Relaxed surfaces of Th5Mn2Ni2N9 (I4/mmm)

Miller indices refer to the conventional cell with roughly a = 3.8 Å, c = 34.7 Å. A slab's termination, or an adsorbate's site, needn't be the most stable one. Unless it was free, the lattice is the bulk crystal's, which may come from another functional.

A (001) slab (4 Mn, 18 N, 4 Ni and 10 Th atoms), relaxed in r2SCAN+rVV10 with the first 14 atoms held:
36
Lattice="5.2637 0 0 0 5.2624 0 0 0 31.6599" pbc="T T F"
N 0 0 12.138
N 2.632 2.631 12.138
Ni 0 0 13.883
Ni 2.632 2.631 13.883
Th 2.632 0 15.468
Th 0 2.631 15.468
N 0 0 15.809
N 2.632 2.631 15.809
N 2.632 0 17.766
N 0 2.631 17.766
Th 0 0 18.107
Th 2.632 2.631 18.107
Ni 2.632 0 19.692
Ni 0 2.631 19.692
N 0 0 7.679
N 2.632 2.631 7.679
Th 2.632 0 8.055
Th 0 2.631 8.055
Mn 0 0 9.703
Mn 2.632 2.631 9.703
N 1.316 1.316 9.84
N 3.948 1.316 9.84
N 1.316 3.947 9.84
N 3.948 3.947 9.84
Th 2.632 0 11.578
Th 0 2.631 11.578
N 2.632 0 21.441
N 0 2.631 21.441
Th 0 0 22.009
Th 2.632 2.631 22.009
Mn 2.632 0 23.41
Mn 0 2.631 23.41
N 1.316 1.316 23.462
N 3.948 1.316 23.462
N 1.316 3.947 23.462
N 3.948 3.947 23.462
